Relaxed structures from a DFT study of these cases:
- tetrakis(dimethylamido)hafnium adsorbed on a full inhibitor layer of C6H6 (bound by C6H6 → C6H6*; 2.5 per nm²) on bare Ru(0001)
- the reaction Hf(NMe2)4 → Hf(NMe2)3* + NMe2* (Hf(NMe2)4 = tetrakis(dimethylamido)hafnium) at a full inhibitor layer of C6H6 (bound by C6H6 → C6H6*; 2.5 per nm²) on bare Ru(0001)
- the reaction Hf(NMe2)4 → C8H23HfN4* + H* (by C-H scission; Hf(NMe2)4 = tetrakis(dimethylamido)hafnium) at a full inhibitor layer of C6H6 (bound by C6H6 → C6H6*; 2.5 per nm²) on bare Ru(0001)
- tetrakis(dimethylamido)hafnium adsorbed on a full inhibitor layer of C6H6 (bound by C6H6 → C6H6*; 2.5 per nm²), less one molecule per cell, on bare Ru(0001)
- the reaction Hf(NMe2)4 → Hf(NMe2)3* + NMe2* (Hf(NMe2)4 = tetrakis(dimethylamido)hafnium) at a full inhibitor layer of C6H6 (bound by C6H6 → C6H6*; 2.5 per nm²), less one molecule per cell, on bare Ru(0001)
- the reaction Hf(NMe2)4 → C8H23HfN4* + H* (by C-H scission; Hf(NMe2)4 = tetrakis(dimethylamido)hafnium) at a full inhibitor layer of C6H6 (bound by C6H6 → C6H6*; 2.5 per nm²), less one molecule per cell, on bare Ru(0001)

They can include metastable forms and reference structures, such as a clean host or a free molecule. Learned potentials proposed many of the starting structures, and made any amorphous part.

A slab (C18H18Ru100), relaxed in r2SCAN+rVV10 with the first 50 atoms held:
136
Lattice="13.485 0 0 -6.7425 11.6784 0 0 0 22.5" pbc="T T F"
Ru 0 1.557 6
Ru 2.697 1.557 6
Ru 5.394 1.557 6
Ru 8.091 1.557 6
Ru 10.788 1.557 6
Ru -1.349 3.893 6
Ru 1.348 3.893 6
Ru 4.045 3.893 6
Ru 6.742 3.893 6
Ru 9.439 3.893 6
Ru -2.697 6.229 6
Ru 0 6.229 6
Ru 2.697 6.229 6
Ru 5.394 6.229 6
Ru 8.091 6.229 6
Ru -4.046 8.564 6
Ru -1.349 8.564 6
Ru 1.348 8.564 6
Ru 4.045 8.564 6
Ru 6.742 8.564 6
Ru -5.394 10.9 6
Ru -2.697 10.9 6
Ru 0 10.9 6
Ru 2.697 10.9 6
Ru 5.394 10.9 6
Ru 1.348 0.779 8.126
Ru 4.045 0.779 8.126
Ru 6.742 0.779 8.126
Ru 9.439 0.779 8.126
Ru 12.136 0.779 8.126
Ru 0 3.114 8.126
Ru 2.697 3.114 8.126
Ru 5.394 3.114 8.126
Ru 8.091 3.114 8.126
Ru 10.788 3.114 8.126
Ru -1.349 5.45 8.126
Ru 1.348 5.45 8.126
Ru 4.045 5.45 8.126
Ru 6.742 5.45 8.126
Ru 9.439 5.45 8.126
Ru -2.697 7.786 8.126
Ru 0 7.786 8.126
Ru 2.697 7.786 8.126
Ru 5.394 7.786 8.126
Ru 8.091 7.786 8.126
Ru -4.046 10.121 8.126
Ru -1.349 10.121 8.126
Ru 1.348 10.121 8.126
Ru 4.045 10.121 8.126
Ru 6.742 10.121 8.126
Ru 0.005 1.563 10.249
Ru 5.39 1.555 10.247
Ru 10.783 1.559 10.221
Ru -1.348 3.899 10.247
Ru 1.348 3.892 10.232
Ru 9.433 3.892 10.248
Ru 2.706 6.232 10.25
Ru 8.086 6.231 10.245
Ru -4.044 8.565 10.241
Ru -1.352 8.562 10.243
Ru 1.349 8.563 10.243
Ru 4.048 8.566 10.234
Ru -2.693 10.895 10.239
Ru 2.697 1.552 10.256
Ru 8.087 1.559 10.254
Ru 4.044 3.895 10.266
Ru 6.743 3.889 10.257
Ru -2.698 6.226 10.263
Ru 0.004 6.229 10.252
Ru 5.392 6.219 10.257
Ru 6.75 8.563 10.25
Ru -5.394 10.9 10.272
Ru 0.001 10.902 10.265
Ru 2.694 10.894 10.255
Ru 5.392 10.891 10.257
Ru 1.32 0.772 12.302
Ru 4.08 0.776 12.285
Ru 6.77 0.802 12.296
Ru 9.426 0.82 12.287
Ru 12.108 0.806 12.264
Ru 2.712 3.092 12.333
Ru 5.424 3.105 12.3
Ru 8.086 3.114 12.31
Ru 10.737 3.097 12.28
Ru -1.376 5.419 12.292
Ru 4.096 5.433 12.295
Ru 6.77 5.415 12.295
Ru 9.426 5.412 12.29
Ru 0 7.785 12.282
Ru 2.7 7.793 12.337
Ru 8.105 7.757 12.282
Ru 1.349 10.155 12.294
Ru 6.725 10.153 12.31
Ru -0.065 3.106 12.372
Ru 1.354 5.459 12.356
Ru -2.689 7.723 12.391
Ru 5.419 7.75 12.376
Ru -4.093 10.147 12.401
Ru -1.29 10.137 12.395
Ru 4.051 10.181 12.367
C 1.35 2.361 14.412
C -0.18 4.299 14.411
C 2.964 9.362 14.422
C 5.408 9.71 14.415
C 0.015 2.885 14.507
C 2.496 3.224 14.478
C 2.27 4.65 14.466
C 0.954 5.204 14.477
C 4.493 7.412 14.472
C 3.128 7.927 14.452
C -1.994 8.044 14.465
C -3.423 8.082 14.464
C 5.616 8.282 14.499
C -1.232 9.29 14.462
C -4.121 9.364 14.471
C 4.081 10.25 14.515
C -1.914 10.547 14.474
C -3.372 10.582 14.469
H 1.482 1.309 14.674
H -1.158 4.688 14.701
H 1.99 9.772 14.694
H 6.232 10.368 14.702
H 3.086 5.273 14.807
H 4.66 6.401 14.829
H -0.781 2.248 14.875
H 3.418 2.85 14.911
H 0.79 6.179 14.92
H -3.954 7.221 14.859
H -1.512 7.167 14.885
H 6.562 7.914 14.881
H -0.229 9.256 14.875
H -5.116 9.383 14.905
H 3.93 11.26 14.877
H -1.394 11.408 14.881
H -3.836 11.464 14.897
H 2.373 7.361 14.987

A slab (C18H18Ru100), relaxed in r2SCAN+rVV10 with the first 50 atoms held:
136
Lattice="13.485 0 0 -6.7425 11.6784 0 0 0 22.5" pbc="T T F"
Ru 0 1.557 6
Ru 2.697 1.557 6
Ru 5.394 1.557 6
Ru 8.091 1.557 6
Ru 10.788 1.557 6
Ru -1.349 3.893 6
Ru 1.348 3.893 6
Ru 4.045 3.893 6
Ru 6.742 3.893 6
Ru 9.439 3.893 6
Ru -2.697 6.229 6
Ru 0 6.229 6
Ru 2.697 6.229 6
Ru 5.394 6.229 6
Ru 8.091 6.229 6
Ru -4.046 8.564 6
Ru -1.349 8.564 6
Ru 1.348 8.564 6
Ru 4.045 8.564 6
Ru 6.742 8.564 6
Ru -5.394 10.9 6
Ru -2.697 10.9 6
Ru 0 10.9 6
Ru 2.697 10.9 6
Ru 5.394 10.9 6
Ru 1.348 0.779 8.126
Ru 4.045 0.779 8.126
Ru 6.742 0.779 8.126
Ru 9.439 0.779 8.126
Ru 12.136 0.779 8.126
Ru 0 3.114 8.126
Ru 2.697 3.114 8.126
Ru 5.394 3.114 8.126
Ru 8.091 3.114 8.126
Ru 10.788 3.114 8.126
Ru -1.349 5.45 8.126
Ru 1.348 5.45 8.126
Ru 4.045 5.45 8.126
Ru 6.742 5.45 8.126
Ru 9.439 5.45 8.126
Ru -2.697 7.786 8.126
Ru 0 7.786 8.126
Ru 2.697 7.786 8.126
Ru 5.394 7.786 8.126
Ru 8.091 7.786 8.126
Ru -4.046 10.121 8.126
Ru -1.349 10.121 8.126
Ru 1.348 10.121 8.126
Ru 4.045 10.121 8.126
Ru 6.742 10.121 8.126
Ru 2.696 1.557 10.242
Ru 10.79 1.556 10.242
Ru -1.35 3.894 10.224
Ru 0.006 6.226 10.242
Ru -1.352 8.56 10.242
Ru 1.347 8.568 10.242
Ru 4.046 8.563 10.224
Ru 6.744 8.568 10.242
Ru -2.697 10.901 10.224
Ru -0.005 1.557 10.267
Ru 5.398 1.554 10.253
Ru 8.092 1.559 10.254
Ru 1.348 3.898 10.258
Ru 4.048 3.891 10.254
Ru 6.743 3.893 10.26
Ru 9.441 3.896 10.253
Ru -2.696 6.223 10.266
Ru 2.706 6.228 10.266
Ru 5.391 6.227 10.254
Ru 8.089 6.229 10.254
Ru -4.036 8.563 10.259
Ru -5.391 10.902 10.268
Ru -0.004 10.904 10.265
Ru 2.694 10.896 10.259
Ru 5.398 10.893 10.266
Ru 1.335 0.767 12.305
Ru 4.051 0.818 12.343
Ru 6.798 0.804 12.318
Ru 9.397 0.79 12.284
Ru 12.156 0.769 12.305
Ru 0.038 3.095 12.344
Ru 2.73 3.143 12.284
Ru 8.054 3.103 12.297
Ru 10.754 3.093 12.344
Ru 5.405 3.154 12.297
Ru 1.363 5.449 12.306
Ru 4.046 5.388 12.319
Ru 6.778 5.42 12.298
Ru -1.34 5.486 12.343
Ru 9.388 5.481 12.316
Ru 8.108 7.742 12.283
Ru -2.697 7.772 12.307
Ru 0.004 7.785 12.272
Ru 2.665 7.769 12.339
Ru 5.434 7.763 12.348
Ru -4.076 10.097 12.348
Ru -1.316 10.097 12.343
Ru 1.343 10.132 12.304
Ru 6.744 10.136 12.307
Ru 4.041 10.16 12.345
C -1.312 2.439 14.409
C -2.585 4.555 14.417
C -0.113 4.596 14.41
C 4.073 7.15 14.415
C 2.845 9.297 14.411
C 5.315 9.284 14.41
C -2.687 9.476 14.412
C -3.973 11.584 14.412
C -1.503 11.646 14.414
C 3.99 0.67 14.481
C 10.907 3.121 14.483
C -0.071 3.161 14.484
C -1.361 5.311 14.477
C 5.327 7.846 14.486
C 2.821 7.857 14.474
C 4.082 10.023 14.485
C -3.955 10.149 14.488
C -1.448 10.208 14.476
H 1.841 0.41 14.69
H 6.142 0.52 14.685
H 12.195 1.381 14.683
H 0.797 5.133 14.69
H 9.975 5.067 14.691
H 4.07 6.092 14.686
H -2.67 8.42 14.691
H 1.936 9.834 14.692
H 6.231 9.813 14.685
H 3.968 1.674 14.889
H 10.046 2.605 14.892
H 0.805 2.682 14.906
H -1.375 6.302 14.917
H 6.193 7.339 14.895
H 1.959 7.367 14.912
H -4.804 9.622 14.909
H -0.579 9.732 14.917
H 4.082 11.021 14.908

A slab (C26H42HfN4Ru100), relaxed in r2SCAN+rVV10 with the first 50 atoms held:
173
Lattice="13.485 0 0 -6.7425 11.6784 0 0 0 27.5" pbc="T T F"
Ru 0 1.557 6
Ru 2.697 1.557 6
Ru 5.394 1.557 6
Ru 8.091 1.557 6
Ru 10.788 1.557 6
Ru -1.349 3.893 6
Ru 1.348 3.893 6
Ru 4.045 3.893 6
Ru 6.742 3.893 6
Ru 9.439 3.893 6
Ru -2.697 6.229 6
Ru 0 6.229 6
Ru 2.697 6.229 6
Ru 5.394 6.229 6
Ru 8.091 6.229 6
Ru -4.046 8.564 6
Ru -1.349 8.564 6
Ru 1.348 8.564 6
Ru 4.045 8.564 6
Ru 6.742 8.564 6
Ru -5.394 10.9 6
Ru -2.697 10.9 6
Ru 0 10.9 6
Ru 2.697 10.9 6
Ru 5.394 10.9 6
Ru 1.348 0.779 8.126
Ru 4.045 0.779 8.126
Ru 6.742 0.779 8.126
Ru 9.439 0.779 8.126
Ru 12.136 0.779 8.126
Ru 0 3.114 8.126
Ru 2.697 3.114 8.126
Ru 5.394 3.114 8.126
Ru 8.091 3.114 8.126
Ru 10.788 3.114 8.126
Ru -1.349 5.45 8.126
Ru 1.348 5.45 8.126
Ru 4.045 5.45 8.126
Ru 6.742 5.45 8.126
Ru 9.439 5.45 8.126
Ru -2.697 7.786 8.126
Ru 0 7.786 8.126
Ru 2.697 7.786 8.126
Ru 5.394 7.786 8.126
Ru 8.091 7.786 8.126
Ru -4.046 10.121 8.126
Ru -1.349 10.121 8.126
Ru 1.348 10.121 8.126
Ru 4.045 10.121 8.126
Ru 6.742 10.121 8.126
Ru 2.707 1.555 10.224
Ru 10.794 1.559 10.238
Ru -1.349 3.891 10.223
Ru 4.054 3.89 10.248
Ru -2.704 6.231 10.243
Ru 0.006 6.22 10.248
Ru 2.699 6.219 10.243
Ru 5.393 6.229 10.249
Ru -4.039 8.56 10.237
Ru -1.352 8.556 10.231
Ru 1.346 8.577 10.238
Ru 4.05 8.562 10.231
Ru 6.736 8.565 10.236
Ru -2.693 10.91 10.247
Ru 2.695 10.897 10.246
Ru -0.006 1.568 10.261
Ru 5.383 1.566 10.259
Ru 8.094 1.567 10.258
Ru 1.348 3.896 10.255
Ru 6.733 3.89 10.274
Ru 9.453 3.899 10.254
Ru 8.09 6.23 10.255
Ru -5.39 10.906 10.253
Ru 0.015 10.91 10.255
Ru 5.404 10.904 10.256
Ru 1.34 0.76 12.274
Ru 6.789 0.777 12.289
Ru 9.411 0.785 12.28
Ru 12.174 0.774 12.294
Ru 2.741 3.08 12.281
Ru 8.116 3.128 12.303
Ru 10.782 3.096 12.331
Ru 1.376 5.408 12.305
Ru 4.018 5.405 12.309
Ru -1.349 5.485 12.33
Ru 6.765 5.481 12.314
Ru 9.401 5.487 12.293
Ru 2.674 7.73 12.325
Ru -2.723 7.817 12.338
Ru 0 7.793 12.267
Ru 8.074 7.753 12.286
Ru -4.098 10.128 12.33
Ru -1.286 10.121 12.339
Ru 4.084 10.171 12.344
Ru 6.735 10.156 12.272
Ru 4.019 0.749 12.382
Ru 0.055 3.097 12.363
Ru 5.431 3.077 12.447
Ru 5.39 7.8 12.359
Ru 1.416 10.108 12.362
H 5.384 4.723 13.337
H 8.214 3.669 14.286
C -1.174 2.477 14.417
C -2.373 4.648 14.424
C 0.101 4.585 14.371
C 3.508 7.456 14.435
C 4.788 8.152 14.433
C -2.764 8.533 14.41
C -3.989 9.326 14.435
C -1.522 9.3 14.443
C 2.191 9.608 14.424
C -2.742 11.517 14.434
C 0.086 3.152 14.501
C 11.063 3.204 14.455
C -1.125 5.35 14.461
C 2.265 8.148 14.461
C 4.711 9.608 14.468
C 3.473 10.308 14.482
C -3.979 10.745 14.464
C -1.511 10.724 14.459
C 5.673 2.583 14.571
H 1.033 5.097 14.638
H 12.287 1.422 14.7
H 6.023 1.544 14.674
H 10.215 5.192 14.722
H 3.52 6.413 14.749
H -4.905 8.817 14.728
H 1.389 7.606 14.812
H -0.626 8.787 14.787
H 5.6 10.147 14.791
H -0.611 11.208 14.827
H -4.88 11.256 14.796
H 3.463 11.339 14.825
H 0.957 2.634 14.886
H 4.617 2.636 14.852
H 10.221 2.722 14.933
H -1.083 6.344 14.893
H -2.788 7.609 14.99
H 5.586 7.69 15.012
H 1.374 10.067 14.985
H 4.001 0.735 15.053
H 8.147 2.188 15.315
C 7.847 3.247 15.28
N 6.445 3.425 15.415
H 7.587 6.424 15.393
H 8.413 3.808 16.038
H 2.237 4.176 16.247
C 7.793 6.825 16.395
H 7.532 7.895 16.381
H 8.882 6.766 16.561
H 3.475 3.05 16.816
H 2.481 6.61 16.927
C 2.972 3.998 17.047
Hf 5.872 4.505 17.064
N 3.927 5.082 17.153
N 7.053 6.12 17.416
C 3.307 6.312 17.59
H 4.035 7.126 17.595
H 7.362 1.882 17.738
H 2.414 3.848 17.984
H 2.886 6.216 18.603
C 6.848 2.039 18.69
N 6.046 3.244 18.65
C 7.334 6.642 18.738
H 7.053 7.702 18.819
H 6.231 1.149 18.883
H 8.403 6.566 18.986
H 7.612 2.083 19.481
H 6.778 6.089 19.5
H 4.706 4.343 19.837
C 5.338 3.453 19.895
H 4.687 2.599 20.14
H 6.029 3.586 20.742

A slab (C26H42HfN4Ru100), relaxed in r2SCAN+rVV10 with the first 50 atoms held:
173
Lattice="13.485 0 0 -6.7425 11.6784 0 0 0 27.5" pbc="T T F"
Ru 0 1.557 6
Ru 2.697 1.557 6
Ru 5.394 1.557 6
Ru 8.091 1.557 6
Ru 10.788 1.557 6
Ru -1.349 3.893 6
Ru 1.348 3.893 6
Ru 4.045 3.893 6
Ru 6.742 3.893 6
Ru 9.439 3.893 6
Ru -2.697 6.229 6
Ru 0 6.229 6
Ru 2.697 6.229 6
Ru 5.394 6.229 6
Ru 8.091 6.229 6
Ru -4.046 8.564 6
Ru -1.349 8.564 6
Ru 1.348 8.564 6
Ru 4.045 8.564 6
Ru 6.742 8.564 6
Ru -5.394 10.9 6
Ru -2.697 10.9 6
Ru 0 10.9 6
Ru 2.697 10.9 6
Ru 5.394 10.9 6
Ru 1.348 0.779 8.126
Ru 4.045 0.779 8.126
Ru 6.742 0.779 8.126
Ru 9.439 0.779 8.126
Ru 12.136 0.779 8.126
Ru 0 3.114 8.126
Ru 2.697 3.114 8.126
Ru 5.394 3.114 8.126
Ru 8.091 3.114 8.126
Ru 10.788 3.114 8.126
Ru -1.349 5.45 8.126
Ru 1.348 5.45 8.126
Ru 4.045 5.45 8.126
Ru 6.742 5.45 8.126
Ru 9.439 5.45 8.126
Ru -2.697 7.786 8.126
Ru 0 7.786 8.126
Ru 2.697 7.786 8.126
Ru 5.394 7.786 8.126
Ru 8.091 7.786 8.126
Ru -4.046 10.121 8.126
Ru -1.349 10.121 8.126
Ru 1.348 10.121 8.126
Ru 4.045 10.121 8.126
Ru 6.742 10.121 8.126
Ru 2.7 1.549 10.236
Ru 5.399 1.562 10.244
Ru 10.791 1.557 10.239
Ru -1.348 3.894 10.224
Ru 9.452 3.901 10.249
Ru 0.002 6.227 10.24
Ru 5.401 6.221 10.247
Ru -1.351 8.561 10.241
Ru 1.345 8.572 10.236
Ru 4.046 8.567 10.223
Ru 6.744 8.568 10.239
Ru -2.697 10.895 10.223
Ru -0.004 1.557 10.26
Ru 8.091 1.556 10.253
Ru 1.346 3.894 10.259
Ru 4.056 3.882 10.258
Ru 6.736 3.888 10.258
Ru -2.696 6.222 10.265
Ru 2.702 6.231 10.267
Ru 8.082 6.228 10.269
Ru -4.038 8.562 10.257
Ru -5.392 10.9 10.261
Ru -0.004 10.906 10.266
Ru 2.698 10.894 10.26
Ru 5.396 10.892 10.265
Ru 1.339 0.767 12.3
Ru 4.053 0.805 12.335
Ru 6.796 0.791 12.3
Ru 9.402 0.787 12.279
Ru 12.157 0.778 12.297
Ru 2.714 3.113 12.29
Ru 8.09 3.093 12.285
Ru 10.766 3.099 12.342
Ru 4.044 5.43 12.298
Ru 6.779 5.439 12.316
Ru 1.351 5.47 12.315
Ru 9.406 5.491 12.301
Ru 8.102 7.745 12.285
Ru -2.696 7.774 12.308
Ru 0.008 7.791 12.27
Ru 2.668 7.792 12.324
Ru 5.427 7.765 12.35
Ru -1.323 10.1 12.336
Ru 1.337 10.141 12.307
Ru 6.729 10.138 12.303
Ru 0.031 3.083 12.351
Ru 5.417 3.155 12.379
Ru -1.337 5.49 12.351
Ru -4.095 10.096 12.354
Ru 4.046 10.172 12.366
H 2.697 4.641 13.375
H 8.29 3.605 14.242
C -1.197 2.458 14.415
C -2.568 4.516 14.41
C -0.106 4.671 14.438
C 4.188 7.249 14.403
C 2.893 7.89 14.447
C 2.845 9.33 14.417
C -2.76 9.411 14.398
C 5.309 9.451 14.406
C -4.107 11.479 14.383
C -1.635 11.613 14.422
C 3.838 0.602 14.459
C 10.987 3.082 14.473
C 0.003 3.237 14.496
C 5.45 3.475 14.53
C -1.381 5.324 14.491
C 5.396 8.011 14.482
C -4.045 10.049 14.485
C 4.039 10.119 14.508
C -1.539 10.176 14.47
H 1.694 0.283 14.662
H 5.993 0.498 14.716
H 12.353 1.402 14.692
H 9.979 4.998 14.678
H 0.771 5.25 14.723
H 4.236 6.207 14.708
H -2.712 8.353 14.67
H 1.904 9.816 14.69
H 6.198 10.026 14.681
H 4.469 3.899 14.768
H 3.762 1.587 14.904
H 5.503 2.456 14.936
H 10.165 2.52 14.904
H 0.912 2.798 14.895
H -1.447 6.317 14.922
H 2.06 7.353 14.89
H 6.291 7.56 14.9
H -4.89 9.494 14.873
H -0.663 9.723 14.921
H 3.984 11.123 14.914
N 6.479 4.273 15.144
C 7.732 3.577 15.223
H 7.623 2.522 15.512
H 8.725 6.771 15.481
H 8.427 4.063 15.928
H 2.501 5.594 16.51
C 8.838 7.06 16.533
H -4.595 8.158 16.569
H 3.415 4.127 16.865
H -3.676 6.682 16.892
Hf 6.298 5.185 16.99
H 3.464 7.787 17.077
C 3.211 5.141 17.222
N 4.426 5.918 17.319
N 7.736 6.567 17.325
H 4.885 2.66 17.681
C 4.152 7.271 17.762
H 5.072 7.86 17.801
H 6.221 1.581 18.087
H 2.693 5.058 18.189
N 6.647 3.646 18.278
C 5.733 2.528 18.362
C 7.732 7.106 18.672
H 7.609 8.199 18.676
H 8.359 2.532 18.828
H 3.694 7.285 18.763
H 8.505 4.287 19.011
C 7.814 3.447 19.108
H 8.663 6.873 19.21
H 6.907 6.682 19.26
H 5.323 2.403 19.376
H 7.549 3.35 20.172

A slab (C18H18Ru100), relaxed in r2SCAN+rVV10 with the first 50 atoms held:
136
Lattice="13.485 0 0 -6.7425 11.6784 0 0 0 22.5" pbc="T T F"
Ru 0 1.557 6
Ru 2.697 1.557 6
Ru 5.394 1.557 6
Ru 8.091 1.557 6
Ru 10.788 1.557 6
Ru -1.349 3.893 6
Ru 1.348 3.893 6
Ru 4.045 3.893 6
Ru 6.742 3.893 6
Ru 9.439 3.893 6
Ru -2.697 6.229 6
Ru 0 6.229 6
Ru 2.697 6.229 6
Ru 5.394 6.229 6
Ru 8.091 6.229 6
Ru -4.046 8.564 6
Ru -1.349 8.564 6
Ru 1.348 8.564 6
Ru 4.045 8.564 6
Ru 6.742 8.564 6
Ru -5.394 10.9 6
Ru -2.697 10.9 6
Ru 0 10.9 6
Ru 2.697 10.9 6
Ru 5.394 10.9 6
Ru 1.348 0.779 8.126
Ru 4.045 0.779 8.126
Ru 6.742 0.779 8.126
Ru 9.439 0.779 8.126
Ru 12.136 0.779 8.126
Ru 0 3.114 8.126
Ru 2.697 3.114 8.126
Ru 5.394 3.114 8.126
Ru 8.091 3.114 8.126
Ru 10.788 3.114 8.126
Ru -1.349 5.45 8.126
Ru 1.348 5.45 8.126
Ru 4.045 5.45 8.126
Ru 6.742 5.45 8.126
Ru 9.439 5.45 8.126
Ru -2.697 7.786 8.126
Ru 0 7.786 8.126
Ru 2.697 7.786 8.126
Ru 5.394 7.786 8.126
Ru 8.091 7.786 8.126
Ru -4.046 10.121 8.126
Ru -1.349 10.121 8.126
Ru 1.348 10.121 8.126
Ru 4.045 10.121 8.126
Ru 6.742 10.121 8.126
Ru 2.696 1.557 10.243
Ru 10.79 1.556 10.242
Ru -1.35 3.894 10.225
Ru 0.006 6.226 10.241
Ru -1.353 8.559 10.24
Ru 1.345 8.569 10.239
Ru 4.046 8.564 10.225
Ru 6.743 8.567 10.242
Ru -2.697 10.901 10.225
Ru -0.005 1.557 10.266
Ru 5.397 1.553 10.253
Ru 8.091 1.558 10.254
Ru 1.348 3.899 10.258
Ru 4.048 3.891 10.255
Ru 6.743 3.892 10.26
Ru 9.441 3.895 10.253
Ru -2.695 6.222 10.267
Ru 2.706 6.231 10.267
Ru 5.391 6.228 10.253
Ru 8.089 6.229 10.254
Ru -4.037 8.563 10.259
Ru -5.391 10.902 10.267
Ru -0.006 10.904 10.266
Ru 2.694 10.896 10.26
Ru 5.399 10.894 10.265
Ru 1.337 0.768 12.305
Ru 4.053 0.821 12.346
Ru 6.796 0.803 12.317
Ru 9.397 0.786 12.284
Ru 12.156 0.77 12.305
Ru 0.038 3.095 12.342
Ru 2.729 3.145 12.284
Ru 8.053 3.103 12.297
Ru 10.752 3.093 12.349
Ru 5.406 3.155 12.298
Ru 4.049 5.391 12.318
Ru 6.779 5.418 12.297
Ru -1.338 5.484 12.342
Ru 1.365 5.453 12.305
Ru 9.389 5.479 12.315
Ru 8.108 7.742 12.283
Ru -2.695 7.77 12.305
Ru 0.002 7.784 12.272
Ru 2.663 7.774 12.342
Ru -4.076 10.098 12.345
Ru -1.319 10.095 12.343
Ru 1.339 10.129 12.303
Ru 6.743 10.137 12.307
Ru 4.045 10.159 12.343
Ru 5.434 7.758 12.351
C 5.227 0.005 14.418
C -1.313 2.422 14.407
C -2.607 4.524 14.421
C -0.134 4.591 14.411
C 4.143 7.144 14.419
C 2.843 9.249 14.414
C 5.312 9.318 14.407
C -2.68 9.502 14.413
C -3.983 11.599 14.412
C 3.972 0.694 14.488
C 10.9 3.093 14.489
C -0.078 3.156 14.481
C -1.389 5.293 14.476
C 2.866 7.811 14.474
C 5.371 7.881 14.491
C 4.057 10.017 14.482
C -3.954 10.164 14.485
C -1.448 10.244 14.475
H 1.825 0.417 14.686
H 6.125 0.563 14.692
H 12.203 1.363 14.679
H 9.95 5.028 14.696
H 0.769 5.136 14.693
H 4.173 6.087 14.692
H -2.653 8.447 14.694
H 1.918 9.756 14.696
H 6.211 9.877 14.68
H 3.939 1.701 14.887
H 10.043 2.566 14.892
H 0.802 2.685 14.903
H -1.413 6.283 14.917
H 2.023 7.293 14.917
H 6.257 7.404 14.893
H -4.799 9.63 14.906
H -0.577 9.777 14.921
H 4.023 11.014 14.907
